Relaxed point defects in HgSIn4P4 (I-4)

Each is one defect in a periodic cell, named by the atoms that it adds and removes. Nearby atoms may have rearranged, and its site needn't be the most stable one. Unless it was free, the lattice is the bulk crystal's, which may come from another functional.

Zn in place of one In atom (Hg5In19P20S5Zn, charge -1), relaxed in r2SCAN:
50
Lattice="-4.6742 -4.6742 -8.8482 0 9.3483 -5.8988 9.3483 0 -5.8988" pbc="T T T"
In 1.935 3.719 -17.641
S 4.642 -0.055 -16.282
P 0.955 1.866 -16.231
P 2.799 5.631 -16.217
In -0.955 2.727 -14.823
In 2.778 0.938 -14.716
Hg 4.684 4.685 -14.735
P 5.616 -2.808 -13.293
P 1.874 -0.945 -13.281
P -1.882 0.946 -13.28
P 3.75 2.791 -13.27
S 0.003 4.671 -13.278
P 5.642 6.564 -13.269
In 3.725 -1.93 -11.864
In -3.745 1.904 -11.856
In 3.723 7.414 -11.862
Hg -0.007 -0.007 -11.805
In 5.668 1.963 -11.823
In 1.951 3.712 -11.74
In -1.946 5.633 -11.742
In 7.39 5.592 -11.693
P -0.959 -1.881 -10.336
S 4.681 -0.002 -10.318
P 0.951 1.869 -10.327
P -2.808 3.718 -10.334
P 2.825 5.613 -10.316
P 8.398 7.491 -10.344
P 6.673 3.662 -10.248
In 0.945 -2.725 -8.908
In -0.957 2.736 -8.909
Zn 8.398 2.762 -8.903
Hg 4.747 4.625 -8.891
In 0.962 6.595 -8.908
In -2.775 -0.947 -8.826
In 6.658 -0.913 -8.755
In 2.746 0.955 -8.778
P 7.528 1.078 -7.485
P 1.856 -0.936 -7.354
P -1.877 0.936 -7.385
P 3.72 2.808 -7.364
S -0.005 4.668 -7.374
P 1.869 8.404 -7.378
Hg 9.274 0.029 -5.961
In 5.674 1.927 -6.006
Hg 0.01 0.066 -5.843
In 1.913 3.671 -5.802
P -0.94 -1.876 -4.429
S 4.671 0.017 -4.436
P 0.821 1.946 -4.333
In 2.679 0.973 -2.925

Zn in place of one In atom (Hg5In19P20S5Zn, charge +1), relaxed in r2SCAN:
50
Lattice="-4.6742 -4.6742 -8.8482 0 9.3483 -5.8988 9.3483 0 -5.8988" pbc="T T T"
In 1.961 3.692 -17.62
S 4.643 -0.001 -16.178
P 2.801 5.613 -16.196
P 0.981 1.881 -16.15
In -0.963 2.751 -14.763
Hg 4.703 4.698 -14.743
In 2.798 0.963 -14.603
P 5.618 -2.839 -13.271
P -1.917 0.938 -13.284
S 0.029 4.676 -13.27
P 5.701 6.529 -13.261
P 1.898 -0.947 -13.234
P 3.842 2.811 -13.222
Hg 0.006 0.052 -11.876
In 5.769 1.84 -11.884
In 3.78 7.399 -11.902
In 3.748 -1.947 -11.827
In -3.731 1.924 -11.833
In 7.519 5.547 -11.777
In 1.992 3.687 -11.745
In -1.917 5.641 -11.737
P 7.375 3.325 -10.513
P -0.957 -1.824 -10.38
P 0.964 1.865 -10.354
P 2.878 5.611 -10.355
S 4.716 -0.017 -10.298
P -2.807 3.742 -10.342
P 8.385 7.416 -10.308
In -0.963 2.723 -8.975
In 0.98 6.635 -9.037
In 0.949 -2.722 -8.904
In -2.798 -1.021 -8.828
In 6.696 -0.931 -8.758
In 2.744 0.927 -8.822
Hg 4.328 4.773 -8.464
Zn 8.385 2.824 -8.404
S 0.017 4.735 -7.557
P -1.847 0.868 -7.518
P 1.876 -0.933 -7.341
P 7.462 1.012 -7.344
P 1.768 8.343 -7.322
P 3.621 2.717 -7.245
Hg 0.013 0.11 -5.931
In 5.639 1.946 -5.91
In 1.734 3.769 -5.856
Hg 9.21 0.003 -5.826
P 0.058 2.319 -4.608
P -0.924 -1.812 -4.491
S 4.659 -0.025 -4.402
In 2.982 0.763 -2.617
